Relaxed point defects in Fe2Ga3 (I4/mmm)

Each is one defect in a periodic cell, named by the atoms that it adds and removes. Nearby atoms may have rearranged, and its site needn't be the most stable one. Unless it was free, the lattice is the bulk crystal's, which may come from another functional.

One Fe vacancy (Fe35Ga54, net moment 2.4 μB), relaxed in r2SCAN:
89
Lattice="0 -9.6006 0 -9.6006 0 0 0 0 -13.1998" pbc="T T T"
Ga -6.394 -6.394 -13.196
Ga -3.207 -6.394 -13.196
Ga -6.394 -3.207 -13.196
Ga -3.207 -3.207 -13.196
Fe -7.995 -7.995 -11.968
Fe -1.606 -7.995 -11.968
Fe -7.995 -1.606 -11.968
Fe -1.606 -1.606 -11.968
Fe -4.8 -7.996 -11.941
Fe -7.996 -4.8 -11.941
Fe -4.8 -4.8 -11.915
Fe -1.605 -4.8 -11.941
Fe -4.8 -1.605 -11.941
Ga 0 0 -10.701
Ga -6.421 -6.421 -10.593
Ga -3.18 -6.421 -10.593
Ga 0 -6.401 -10.611
Ga -6.421 -3.18 -10.593
Ga -3.18 -3.18 -10.593
Ga 0 -3.199 -10.611
Ga -6.401 0 -10.611
Ga -3.199 0 -10.611
Ga -8.063 -8.063 -9.189
Ga -1.538 -8.063 -9.189
Ga -4.8 -8.002 -9.187
Ga -8.002 -4.8 -9.187
Ga -4.8 -4.8 -9.183
Ga -1.599 -4.8 -9.187
Ga -4.8 -1.599 -9.187
Ga -8.063 -1.538 -9.189
Ga -1.538 -1.538 -9.189
Fe 0 -6.398 -7.873
Fe 0 -3.203 -7.873
Fe -6.398 0 -7.873
Fe -3.203 0 -7.873
Fe -6.43 -6.43 -7.848
Fe -3.171 -6.43 -7.848
Fe -6.43 -3.171 -7.848
Fe -3.171 -3.171 -7.848
Ga -8.074 -8.074 -6.613
Ga -1.526 -8.074 -6.613
Ga -4.8 -8.006 -6.599
Ga -8.006 -4.8 -6.599
Ga -4.8 -4.8 -6.608
Ga -1.595 -4.8 -6.599
Ga -4.8 -1.595 -6.599
Ga -8.074 -1.526 -6.613
Ga -1.526 -1.526 -6.613
Fe 0 -6.425 -5.367
Fe 0 -3.175 -5.367
Fe -6.425 0 -5.367
Fe -3.175 0 -5.367
Fe -6.407 -6.407 -5.341
Fe -3.194 -6.407 -5.341
Fe -6.407 -3.194 -5.341
Fe -3.194 -3.194 -5.341
Fe 0 0 -5.202
Ga -8.002 -8.002 -4.011
Ga -4.8 -8.008 -4.022
Ga -1.599 -8.002 -4.011
Ga -8.008 -4.8 -4.022
Ga -4.8 -4.8 -4.021
Ga -1.593 -4.8 -4.022
Ga -8.002 -1.599 -4.011
Ga -4.8 -1.593 -4.022
Ga -1.599 -1.599 -4.011
Ga -6.396 -6.396 -2.593
Ga -3.205 -6.396 -2.593
Ga 0 -6.398 -2.594
Ga -6.396 -3.205 -2.593
Ga -3.205 -3.205 -2.593
Ga 0 -3.203 -2.594
Ga -6.398 0 -2.594
Ga -3.203 0 -2.594
Ga 0 0 -2.6
Fe -7.991 -7.991 -1.267
Fe -4.8 -8 -1.256
Fe -1.61 -7.991 -1.267
Fe -8 -4.8 -1.256
Fe -1.601 -4.8 -1.256
Fe -7.991 -1.61 -1.267
Fe -4.8 -1.601 -1.256
Fe -1.61 -1.61 -1.267
Fe -4.8 -4.8 -1.247
Ga 0 -6.396 -0.003
Ga 0 -3.205 -0.003
Ga -6.396 0 -0.003
Ga -3.205 0 -0.003
Ga 0 0 -0.047

One Ga vacancy (Fe36Ga53, net moment 1.8 μB), relaxed in r2SCAN:
89
Lattice="0 -9.6006 0 -9.6006 0 0 0 0 -13.1998" pbc="T T T"
Ga -3.165 -9.596 -13.197
Ga -6.568 -9.507 -13.153
Ga -9.506 -6.569 -13.153
Ga -6.478 -6.479 -13.184
Ga -3.217 -6.392 -13.193
Ga -9.595 -3.166 -13.197
Ga -6.391 -3.218 -13.193
Ga -3.213 -3.214 -13.187
Fe -1.548 -4.837 -11.953
Fe -1.555 -1.556 -11.95
Fe -4.836 -1.549 -11.953
Fe -4.803 -8.024 -11.92
Fe -1.61 -8.012 -11.932
Fe -8.023 -4.804 -11.92
Fe -4.831 -4.832 -11.946
Fe -8.012 -1.611 -11.932
Ga -9.469 -9.47 -10.711
Ga -6.444 -9.561 -10.586
Ga -6.461 -6.462 -10.611
Ga -9.56 -6.445 -10.586
Ga -3.193 -6.418 -10.609
Ga -6.417 -3.194 -10.609
Ga -3.179 -3.18 -10.616
Ga -0.008 -3.213 -10.603
Ga -3.213 -0.009 -10.603
Ga -4.803 -8 -9.182
Ga -1.588 -8.032 -9.187
Ga -7.999 -4.804 -9.182
Ga -4.812 -4.812 -9.215
Ga -1.597 -4.82 -9.198
Ga -8.031 -1.589 -9.187
Ga -4.819 -1.598 -9.198
Ga -1.539 -1.54 -9.213
Ga -7.997 -7.998 -9.095
Fe -3.203 -6.405 -7.857
Fe -6.404 -3.204 -7.857
Fe -3.19 -3.191 -7.884
Fe -0.012 -3.202 -7.856
Fe -3.201 -0.013 -7.856
Fe -9.595 -9.596 -7.811
Fe -6.389 -6.39 -7.831
Fe -0.013 -6.402 -7.833
Fe -6.401 -0.014 -7.833
Ga -7.99 -7.991 -6.551
Ga -4.8 -8.007 -6.596
Ga -1.613 -8.004 -6.593
Ga -8.006 -4.801 -6.596
Ga -4.787 -4.788 -6.604
Ga -1.613 -4.799 -6.602
Ga -8.003 -1.614 -6.593
Ga -4.798 -1.614 -6.602
Ga -1.602 -1.603 -6.6
Fe -6.383 -6.384 -5.33
Fe -3.206 -6.404 -5.341
Fe -0.015 -6.395 -5.336
Fe -6.403 -3.207 -5.341
Fe -3.195 -3.195 -5.348
Fe -0.007 -3.206 -5.343
Fe -6.394 -0.016 -5.336
Fe -3.205 -0.008 -5.343
Fe -0.002 -0.003 -5.313
Ga -7.993 -7.994 -4.002
Ga -4.806 -8 -4.01
Ga -1.604 -8.01 -4.006
Ga -8 -4.806 -4.01
Ga -4.786 -4.787 -3.999
Ga -1.614 -4.803 -4.008
Ga -8.009 -1.604 -4.006
Ga -4.802 -1.615 -4.008
Ga -1.591 -1.592 -4.001
Ga -9.58 -9.581 -2.561
Ga -3.221 -9.596 -2.583
Ga -6.389 -6.39 -2.585
Ga -3.197 -6.422 -2.571
Ga -0.008 -6.392 -2.583
Ga -9.595 -3.222 -2.583
Ga -6.421 -3.198 -2.571
Ga -3.186 -3.187 -2.57
Ga -6.391 -0.009 -2.583
Fe -8.001 -8.002 -1.407
Fe -4.804 -4.805 -1.26
Fe -1.578 -1.579 -1.254
Fe -4.838 -8.023 -1.223
Fe -1.58 -8.003 -1.227
Fe -8.023 -4.839 -1.223
Fe -1.571 -4.816 -1.247
Fe -8.002 -1.581 -1.227
Fe -4.815 -1.572 -1.247
Fe -9.588 -9.589 -0.023
